Relaxed structures from a DFT study of Si2Cl6 adsorbed on Ni/Si-terminated NiSi(111)

They can include metastable forms and reference structures, such as a clean host or a free molecule. Learned potentials proposed many of the starting structures, and made any amorphous part.

A slab (Cl6Ni42Si50), relaxed in rev-vdW-DF2 with the first 51 atoms held:
98
Lattice="12.2077 0 0 -3.6401 9.4845 0 0 0 27.5" pbc="T T F"
Si 10.925 0.632 6
Si 5.643 3.794 6
Si 0.36 6.955 6
Ni 10.224 2.833 6.214
Ni 4.942 5.995 6.214
Ni -0.341 9.156 6.214
Si 5.426 0.475 6.349
Si 0.144 3.637 6.349
Si 7.069 6.798 6.349
Si 1.746 1.488 6.425
Si 8.671 4.65 6.425
Si 3.389 7.811 6.425
Ni 3.874 2.291 6.56
Ni -1.409 5.453 6.56
Ni 5.516 8.614 6.56
Si 8.455 1.331 6.774
Si 3.172 4.492 6.774
Si -2.11 7.654 6.774
Ni 6.365 2.25 7.511
Ni 1.083 5.412 7.511
Ni 8.008 8.573 7.511
Ni -0.119 1.743 7.78
Ni 6.806 4.905 7.78
Ni 1.523 8.066 7.78
Si 9.998 2.662 8.517
Si 4.716 5.824 8.517
Si -0.567 8.985 8.517
Ni 2.372 1.702 8.731
Ni 9.297 4.863 8.731
Ni 4.015 8.025 8.731
Si 6.102 0.357 8.942
Si 4.499 2.505 8.866
Si 0.82 3.518 8.942
Si -0.783 5.667 8.866
Si 7.745 6.68 8.942
Si 6.142 8.828 8.866
Ni 8.229 1.16 9.077
Ni 2.947 4.321 9.077
Ni -2.336 7.483 9.077
Si 0.603 0.2 9.291
Si 7.528 3.361 9.291
Si 2.246 6.522 9.291
Ni 10.721 1.119 10.028
Ni 5.438 4.28 10.028
Ni 0.156 7.441 10.028
Ni 4.236 0.612 10.296
Ni -1.046 3.773 10.296
Ni 5.879 6.934 10.296
Si 2.147 1.531 11.033
Si 9.072 4.692 11.033
Si 3.789 7.854 11.033
Ni 6.724 0.555 11.227
Ni 1.442 3.716 11.225
Ni 8.366 6.879 11.226
Si 8.86 1.347 11.411
Si 3.579 4.504 11.417
Si -1.704 7.666 11.415
Si 5.17 2.365 11.492
Si -0.11 5.525 11.492
Si 6.815 8.692 11.479
Ni 0.384 0.005 11.573
Ni 7.306 3.165 11.573
Ni 2.024 6.326 11.572
Si -0.317 2.226 11.794
Si 6.608 5.385 11.79
Si 1.324 8.548 11.796
Ni 9.764 3.139 12.546
Ni -0.8 9.462 12.544
Ni 4.475 6.301 12.554
Ni 4.929 8.942 12.849
Ni 3.283 2.615 12.86
Ni -1.995 5.775 12.857
Si 6.556 0.291 13.635
Si 1.268 3.46 13.631
Si 8.205 6.609 13.631
Ni 5.721 2.527 13.72
Ni 0.431 5.691 13.724
Ni 7.369 8.852 13.703
Si 0.934 0.047 13.939
Si 7.855 3.208 13.938
Si 2.564 6.365 13.936
Si 9.497 1.243 14.023
Ni -0.5 1.869 13.986
Si 4.21 4.4 14.032
Ni 6.421 5.027 13.982
Si -1.072 7.57 14.033
Ni 1.14 8.191 13.989
Si 4.199 0.91 14.241
Si -1.09 4.072 14.25
Si 5.856 7.238 14.199
Cl 8.802 6.818 17.122
Cl 4.042 7.83 17.073
Cl 10.238 0.432 17.611
Cl 6.27 4.702 17.707
Si 7.187 6.424 18.325
Si 5.656 8.228 18.288
Cl 7.861 6.183 20.244
Cl 4.955 8.549 20.184

A slab (Cl6Ni42Si50), relaxed in rev-vdW-DF2 with the first 51 atoms held:
98
Lattice="12.2077 0 0 -3.6401 9.4845 0 0 0 27.5" pbc="T T F"
Si 10.925 0.632 6
Si 5.643 3.794 6
Si 0.36 6.955 6
Ni 10.224 2.833 6.214
Ni 4.942 5.995 6.214
Ni -0.341 9.156 6.214
Si 5.426 0.475 6.349
Si 0.144 3.637 6.349
Si 7.069 6.798 6.349
Si 1.746 1.488 6.425
Si 8.671 4.65 6.425
Si 3.389 7.811 6.425
Ni 3.874 2.291 6.56
Ni -1.409 5.453 6.56
Ni 5.516 8.614 6.56
Si 8.455 1.331 6.774
Si 3.172 4.492 6.774
Si -2.11 7.654 6.774
Ni 6.365 2.25 7.511
Ni 1.083 5.412 7.511
Ni 8.008 8.573 7.511
Ni -0.119 1.743 7.78
Ni 6.806 4.905 7.78
Ni 1.523 8.066 7.78
Si 9.998 2.662 8.517
Si 4.716 5.824 8.517
Si -0.567 8.985 8.517
Ni 2.372 1.702 8.731
Ni 9.297 4.863 8.731
Ni 4.015 8.025 8.731
Si 6.102 0.357 8.942
Si 4.499 2.505 8.866
Si 0.82 3.518 8.942
Si -0.783 5.667 8.866
Si 7.745 6.68 8.942
Si 6.142 8.828 8.866
Ni 8.229 1.16 9.077
Ni 2.947 4.321 9.077
Ni -2.336 7.483 9.077
Si 0.603 0.2 9.291
Si 7.528 3.361 9.291
Si 2.246 6.522 9.291
Ni 10.721 1.119 10.028
Ni 5.438 4.28 10.028
Ni 0.156 7.441 10.028
Ni 4.236 0.612 10.296
Ni -1.046 3.773 10.296
Ni 5.879 6.934 10.296
Si 2.147 1.531 11.033
Si 9.072 4.692 11.033
Si 3.789 7.854 11.033
Ni 6.725 0.554 11.225
Ni 1.441 3.718 11.226
Ni 8.366 6.878 11.228
Si 8.862 1.341 11.417
Si 3.579 4.503 11.415
Si -1.705 7.668 11.413
Si 5.172 2.363 11.491
Si -0.11 5.53 11.48
Si 6.813 8.688 11.49
Ni 0.381 0.003 11.573
Ni 7.306 3.164 11.571
Ni 2.026 6.328 11.573
Si -0.317 2.223 11.789
Si 6.607 5.386 11.796
Si 1.325 8.548 11.795
Ni 4.483 6.299 12.544
Ni -0.8 9.461 12.545
Ni 9.757 3.139 12.552
Ni 3.288 2.612 12.857
Ni -1.996 5.779 12.852
Ni 4.926 8.936 12.859
Si 6.552 0.297 13.632
Si 1.281 3.445 13.63
Si 8.199 6.612 13.636
Ni 5.714 2.528 13.723
Ni 0.446 5.688 13.704
Ni 7.364 8.847 13.718
Si 0.931 0.044 13.937
Si 7.846 3.201 13.933
Si 2.577 6.368 13.94
Si 9.494 1.237 14.031
Ni -0.504 1.862 13.979
Si 4.211 4.406 14.034
Ni 6.423 5.028 13.989
Si -1.067 7.565 14.027
Ni 1.144 8.19 13.987
Si 4.193 0.908 14.248
Si -1.068 4.071 14.198
Si 5.842 7.231 14.24
Cl 1.862 3.374 17.121
Cl 9.309 4.447 17.08
Cl -0.308 6.494 17.612
Cl 11.506 1.286 17.686
Si 0.237 2.993 18.315
Si -1.271 4.817 18.287
Cl 0.903 2.729 20.234
Cl -1.961 5.138 20.188

A slab (Cl6Ni42Si50), relaxed in rev-vdW-DF2 with the first 51 atoms held:
98
Lattice="12.2077 0 0 -3.6401 9.4845 0 0 0 27.5" pbc="T T F"
Si 10.925 0.632 6
Si 5.643 3.794 6
Si 0.36 6.955 6
Ni 10.224 2.833 6.214
Ni 4.942 5.995 6.214
Ni -0.341 9.156 6.214
Si 5.426 0.475 6.349
Si 0.144 3.637 6.349
Si 7.069 6.798 6.349
Si 1.746 1.488 6.425
Si 8.671 4.65 6.425
Si 3.389 7.811 6.425
Ni 3.874 2.291 6.56
Ni -1.409 5.453 6.56
Ni 5.516 8.614 6.56
Si 8.455 1.331 6.774
Si 3.172 4.492 6.774
Si -2.11 7.654 6.774
Ni 6.365 2.25 7.511
Ni 1.083 5.412 7.511
Ni 8.008 8.573 7.511
Ni -0.119 1.743 7.78
Ni 6.806 4.905 7.78
Ni 1.523 8.066 7.78
Si 9.998 2.662 8.517
Si 4.716 5.824 8.517
Si -0.567 8.985 8.517
Ni 2.372 1.702 8.731
Ni 9.297 4.863 8.731
Ni 4.015 8.025 8.731
Si 6.102 0.357 8.942
Si 4.499 2.505 8.866
Si 0.82 3.518 8.942
Si -0.783 5.667 8.866
Si 7.745 6.68 8.942
Si 6.142 8.828 8.866
Ni 8.229 1.16 9.077
Ni 2.947 4.321 9.077
Ni -2.336 7.483 9.077
Si 0.603 0.2 9.291
Si 7.528 3.361 9.291
Si 2.246 6.522 9.291
Ni 10.721 1.119 10.028
Ni 5.438 4.28 10.028
Ni 0.156 7.441 10.028
Ni 4.236 0.612 10.296
Ni -1.046 3.773 10.296
Ni 5.879 6.934 10.296
Si 2.147 1.531 11.033
Si 9.072 4.692 11.033
Si 3.789 7.854 11.033
Ni 6.725 0.554 11.227
Ni 1.441 3.716 11.224
Ni 8.366 6.88 11.231
Si 8.861 1.342 11.415
Si 3.579 4.502 11.415
Si -1.704 7.664 11.416
Si 5.172 2.365 11.487
Si -0.11 5.524 11.489
Si 6.815 8.692 11.484
Ni 0.384 0.003 11.574
Ni 7.307 3.164 11.573
Ni 2.023 6.324 11.568
Si -0.317 2.225 11.795
Si 6.61 5.384 11.791
Si 1.326 8.547 11.793
Ni 9.765 3.136 12.543
Ni 4.478 6.299 12.548
Ni -0.799 9.459 12.543
Ni 3.287 2.612 12.853
Ni -1.992 5.772 12.859
Ni 4.93 8.939 12.857
Si 6.555 0.289 13.634
Si 1.275 3.453 13.631
Si 8.209 6.602 13.641
Ni 5.722 2.523 13.715
Ni 0.434 5.685 13.72
Ni 7.373 8.847 13.712
Si 0.939 0.046 13.938
Si 7.856 3.197 13.937
Si 2.566 6.354 13.926
Si 9.501 1.24 14.035
Ni -0.497 1.862 13.987
Si 4.213 4.397 14.03
Ni 6.425 5.021 13.984
Si -1.066 7.566 14.034
Ni 1.144 8.186 13.984
Si 4.199 0.907 14.239
Si -1.085 4.062 14.24
Si 5.861 7.228 14.196
Cl 2.615 2.921 17.019
Cl 3.88 7.492 17.046
Cl 0.633 5.535 17.681
Cl 5.844 4.899 17.865
Si 2.28 4.489 18.3
Si 4.147 5.93 18.359
Cl 1.96 3.736 20.177
Cl 4.334 6.708 20.244

A slab (Cl6Ni42Si50), relaxed in rev-vdW-DF2 with the first 51 atoms held:
98
Lattice="12.2077 0 0 -3.6401 9.4845 0 0 0 27.5" pbc="T T F"
Si 10.925 0.632 6
Si 5.643 3.794 6
Si 0.36 6.955 6
Ni 10.224 2.833 6.214
Ni 4.942 5.995 6.214
Ni -0.341 9.156 6.214
Si 5.426 0.475 6.349
Si 0.144 3.637 6.349
Si 7.069 6.798 6.349
Si 1.746 1.488 6.425
Si 8.671 4.65 6.425
Si 3.389 7.811 6.425
Ni 3.874 2.291 6.56
Ni -1.409 5.453 6.56
Ni 5.516 8.614 6.56
Si 8.455 1.331 6.774
Si 3.172 4.492 6.774
Si -2.11 7.654 6.774
Ni 6.365 2.25 7.511
Ni 1.083 5.412 7.511
Ni 8.008 8.573 7.511
Ni -0.119 1.743 7.78
Ni 6.806 4.905 7.78
Ni 1.523 8.066 7.78
Si 9.998 2.662 8.517
Si 4.716 5.824 8.517
Si -0.567 8.985 8.517
Ni 2.372 1.702 8.731
Ni 9.297 4.863 8.731
Ni 4.015 8.025 8.731
Si 6.102 0.357 8.942
Si 4.499 2.505 8.866
Si 0.82 3.518 8.942
Si -0.783 5.667 8.866
Si 7.745 6.68 8.942
Si 6.142 8.828 8.866
Ni 8.229 1.16 9.077
Ni 2.947 4.321 9.077
Ni -2.336 7.483 9.077
Si 0.603 0.2 9.291
Si 7.528 3.361 9.291
Si 2.246 6.522 9.291
Ni 10.721 1.119 10.028
Ni 5.438 4.28 10.028
Ni 0.156 7.441 10.028
Ni 4.236 0.612 10.296
Ni -1.046 3.773 10.296
Ni 5.879 6.934 10.296
Si 2.147 1.531 11.033
Si 9.072 4.692 11.033
Si 3.789 7.854 11.033
Ni 6.724 0.555 11.226
Ni 1.442 3.716 11.225
Ni 8.366 6.88 11.226
Si 8.86 1.347 11.411
Si 3.579 4.503 11.417
Si -1.704 7.665 11.415
Si 5.171 2.365 11.492
Si -0.111 5.525 11.491
Si 6.815 8.693 11.479
Ni 0.384 0.005 11.573
Ni 7.306 3.165 11.573
Ni 2.023 6.326 11.572
Si -0.318 2.226 11.795
Si 6.608 5.385 11.79
Si 1.325 8.548 11.796
Ni 9.764 3.139 12.547
Ni -0.8 9.461 12.544
Ni 4.475 6.301 12.553
Ni 4.929 8.942 12.848
Ni 3.283 2.614 12.86
Ni -1.994 5.775 12.857
Si 6.556 0.291 13.634
Si 1.269 3.459 13.632
Si 8.206 6.608 13.631
Ni 5.721 2.526 13.72
Ni 0.43 5.69 13.723
Ni 7.37 8.852 13.704
Si 0.934 0.046 13.94
Si 7.855 3.207 13.938
Si 2.563 6.363 13.935
Si 9.497 1.242 14.026
Ni -0.5 1.868 13.987
Si 4.21 4.4 14.033
Ni 6.42 5.026 13.981
Si -1.071 7.569 14.034
Ni 1.14 8.19 13.989
Si 4.199 0.909 14.24
Si -1.09 4.071 14.249
Si 5.857 7.236 14.195
Cl 4.029 7.821 17.02
Cl 8.752 6.75 17.132
Cl 10.221 0.395 17.675
Cl 6.207 4.652 17.735
Si 7.133 6.375 18.337
Si 5.611 8.184 18.288
Cl 4.851 8.464 20.169
Cl 7.806 6.151 20.259

A slab (Cl6Ni42Si50), relaxed in rev-vdW-DF2 with the first 51 atoms held:
98
Lattice="12.2077 0 0 -3.6401 9.4845 0 0 0 27.5" pbc="T T F"
Si 10.925 0.632 6
Si 5.643 3.794 6
Si 0.36 6.955 6
Ni 10.224 2.833 6.214
Ni 4.942 5.995 6.214
Ni -0.341 9.156 6.214
Si 5.426 0.475 6.349
Si 0.144 3.637 6.349
Si 7.069 6.798 6.349
Si 1.746 1.488 6.425
Si 8.671 4.65 6.425
Si 3.389 7.811 6.425
Ni 3.874 2.291 6.56
Ni -1.409 5.453 6.56
Ni 5.516 8.614 6.56
Si 8.455 1.331 6.774
Si 3.172 4.492 6.774
Si -2.11 7.654 6.774
Ni 6.365 2.25 7.511
Ni 1.083 5.412 7.511
Ni 8.008 8.573 7.511
Ni -0.119 1.743 7.78
Ni 6.806 4.905 7.78
Ni 1.523 8.066 7.78
Si 9.998 2.662 8.517
Si 4.716 5.824 8.517
Si -0.567 8.985 8.517
Ni 2.372 1.702 8.731
Ni 9.297 4.863 8.731
Ni 4.015 8.025 8.731
Si 6.102 0.357 8.942
Si 4.499 2.505 8.866
Si 0.82 3.518 8.942
Si -0.783 5.667 8.866
Si 7.745 6.68 8.942
Si 6.142 8.828 8.866
Ni 8.229 1.16 9.077
Ni 2.947 4.321 9.077
Ni -2.336 7.483 9.077
Si 0.603 0.2 9.291
Si 7.528 3.361 9.291
Si 2.246 6.522 9.291
Ni 10.721 1.119 10.028
Ni 5.438 4.28 10.028
Ni 0.156 7.441 10.028
Ni 4.236 0.612 10.296
Ni -1.046 3.773 10.296
Ni 5.879 6.934 10.296
Si 2.147 1.531 11.033
Si 9.072 4.692 11.033
Si 3.789 7.854 11.033
Ni 6.724 0.554 11.226
Ni 1.441 3.719 11.226
Ni 8.367 6.877 11.227
Si 8.861 1.341 11.416
Si 3.579 4.503 11.415
Si -1.705 7.668 11.414
Si 5.173 2.363 11.492
Si -0.11 5.531 11.479
Si 6.813 8.687 11.492
Ni 0.381 0.003 11.573
Ni 7.306 3.164 11.572
Ni 2.026 6.328 11.573
Si -0.316 2.224 11.788
Si 6.607 5.386 11.796
Si 1.324 8.548 11.795
Ni 4.484 6.299 12.543
Ni -0.801 9.461 12.547
Ni 9.756 3.139 12.552
Ni 3.289 2.613 12.857
Ni -1.996 5.78 12.851
Ni 4.925 8.937 12.86
Si 6.551 0.298 13.634
Si 1.284 3.447 13.63
Si 8.198 6.614 13.633
Ni 5.713 2.529 13.725
Ni 0.446 5.689 13.704
Ni 7.362 8.849 13.721
Si 0.929 0.043 13.938
Si 7.846 3.2 13.936
Si 2.579 6.37 13.937
Si 9.494 1.239 14.029
Ni -0.504 1.863 13.977
Si 4.211 4.407 14.037
Ni 6.423 5.028 13.989
Si -1.067 7.564 14.034
Ni 1.143 8.19 13.987
Si 4.192 0.908 14.249
Si -1.065 4.07 14.19
Si 5.84 7.231 14.241
Cl 9.41 4.657 17.024
Cl 1.741 2.974 17.117
Cl 0.732 6.134 17.578
Cl 10.399 1.56 17.835
Si 10.55 3.541 18.328
Si 0.606 4.219 18.289
Cl 9.806 3.839 20.211
Cl 1.339 4.143 20.2
